Relaxed surfaces of AlCr4B4 (Immm)

Miller indices refer to the conventional cell with roughly a = 2.9 Å, b = 18.8 Å, c = 2.9 Å. A slab's termination, or an adsorbate's site, needn't be the most stable one. Unless it was free, the lattice is the bulk crystal's, which may come from another functional.

A (010) slab (4 Al, 16 B and 16 Cr atoms), relaxed in r2SCAN with the first 16 atoms held:
36
Lattice="4.1183 0 0 0.0186 4.1181 0 0 0 31.4147" pbc="T T F"
Cr 3.093 1.03 12.631
Cr 1.044 3.089 12.631
B 1.034 1.03 13.293
B 3.103 3.089 13.293
B 2.059 0 14.281
B 0.009 2.059 14.281
Cr 0 0 14.888
Cr 2.068 2.059 14.888
Al 2.059 0 16.527
Al 0.009 2.059 16.527
Cr 0 0 18.165
Cr 2.068 2.059 18.165
B 2.059 0 18.772
B 0.009 2.059 18.772
B 1.034 1.03 19.76
B 3.103 3.089 19.76
Al 0 0 7.137
Al 2.068 2.059 7.137
Cr 2.059 0 8.747
Cr 0.009 2.059 8.747
B 0 0 9.395
B 2.068 2.059 9.395
B 3.093 1.03 10.379
B 1.044 3.089 10.379
Cr 1.034 1.03 11.031
Cr 3.103 3.089 11.031
Cr 3.093 1.03 20.415
Cr 1.044 3.089 20.415
Cr 1.034 1.03 22.023
Cr 3.103 3.089 22.023
B 3.093 1.03 22.664
B 1.044 3.089 22.664
B 0 0 23.674
B 2.068 2.059 23.674
Cr 2.059 0 24.278
Cr 0.009 2.059 24.278

A (010) slab (8 Al, 32 B and 32 Cr atoms), relaxed in r2SCAN:
72
Lattice="5.8109 0 0 0.0002 5.8372 0 0 0 33.0532" pbc="T T F"
Al 0 0 7.164
Al 2.905 0 7.164
Cr 1.453 1.465 8.768
Cr 4.358 1.465 8.768
Cr 1.453 4.373 8.768
Cr 4.358 4.373 8.768
B 0 0 9.405
B 2.905 0 9.405
B 0 2.919 9.355
B 2.906 2.919 9.355
B 1.453 0 10.39
B 4.358 0 10.39
B 1.453 2.919 10.374
B 4.358 2.919 10.374
Cr 0 1.466 11.027
Cr 2.905 1.466 11.027
Cr 0 4.372 11.027
Cr 2.906 4.372 11.027
Cr 1.453 0 12.633
Cr 4.358 0 12.633
Cr 1.453 2.919 12.631
Cr 4.358 2.919 12.631
B 0 1.458 13.287
B 2.906 1.458 13.287
B 0 4.379 13.287
B 2.906 4.379 13.287
B 1.453 1.459 14.276
B 4.358 1.459 14.276
B 1.453 4.378 14.276
B 4.358 4.378 14.276
Cr 0 0 14.891
Cr 2.905 0 14.891
Cr 0 2.919 14.891
Cr 2.906 2.919 14.891
Al 1.452 1.46 16.527
Al 4.358 1.46 16.527
Al 1.453 4.377 16.527
Al 4.359 4.377 16.527
Cr 0 0 18.162
Cr 2.905 0 18.162
Cr 0 2.919 18.163
Cr 2.906 2.919 18.163
B 1.453 1.459 18.777
B 4.358 1.459 18.777
B 1.453 4.378 18.777
B 4.358 4.378 18.777
B 0 1.458 19.766
B 2.906 1.458 19.766
B 0 4.379 19.766
B 2.906 4.379 19.766
Cr 1.453 0 20.42
Cr 4.358 0 20.42
Cr 1.453 2.919 20.422
Cr 4.358 2.919 20.422
Cr 0 1.466 22.026
Cr 2.905 1.466 22.026
Cr 0 4.372 22.026
Cr 2.906 4.372 22.026
B 1.453 0 22.664
B 4.358 0 22.664
B 1.453 2.919 22.679
B 4.358 2.919 22.679
B 0 0 23.648
B 2.905 0 23.648
B 0 2.919 23.698
B 2.906 2.919 23.698
Cr 1.453 1.465 24.285
Cr 4.358 1.465 24.285
Cr 1.453 4.373 24.285
Cr 4.358 4.373 24.285
Al 0 0 25.889
Al 2.905 0 25.889

A (121) slab (6 Al, 24 B and 24 Cr atoms), relaxed in r2SCAN:
54
Lattice="4.1181 0 0 -0.0093 9.6098 0 0 0 25.2988" pbc="T T F"
B 2.049 2.618 7.108
Cr 0.033 1.946 7.303
B 1.041 6.57 7.294
Al 2.076 0.41 7.452
Cr 3.126 6 7.564
B 3.1 3.786 7.707
Cr 1.056 4.436 7.826
B 2.046 7.805 7.892
Cr 0.012 8.475 7.932
B 4.09 3.095 9.125
Cr 2.055 2.462 9.305
B 3.045 7.125 9.308
Cr 1.019 6.481 9.489
Al 4.112 0.886 9.662
Cr 3.058 4.891 9.772
B 0.999 4.27 9.932
Cr 2.029 8.897 9.962
B 4.084 8.288 10.112
B 2.029 3.527 11.162
Cr 4.097 2.924 11.291
B 0.988 7.549 11.338
Cr 3.048 6.911 11.471
Al 2.04 1.326 11.661
Cr 0.998 5.351 11.815
B 3.057 4.711 11.952
Cr 4.083 9.335 11.993
B 2.021 8.735 12.124
B 4.082 3.963 13.175
Cr 2.02 3.364 13.306
B 3.046 7.987 13.347
Cr 0.986 7.347 13.484
Al 4.072 1.762 13.638
Cr 3.055 5.788 13.828
Cr 2.016 0.165 14.008
B 0.996 5.149 13.961
B 4.074 9.172 14.137
B 2.019 4.41 15.187
Cr 4.074 3.801 15.337
B 0.985 8.429 15.367
Cr 3.045 7.807 15.526
Al 2 2.203 15.637
Cr 0.966 6.217 15.81
Cr 4.057 0.627 15.994
B 3.057 5.574 15.99
B 2.013 9.604 16.173
Cr 1.972 4.223 17.367
B 4.057 4.894 17.407
Cr 0.929 8.263 17.472
B 3.003 8.912 17.592
Cr 2.977 6.698 17.735
Al 4.036 2.678 17.847
Cr 1.961 1.143 17.996
B 0.943 6.128 18.005
B 4.063 0.471 18.191
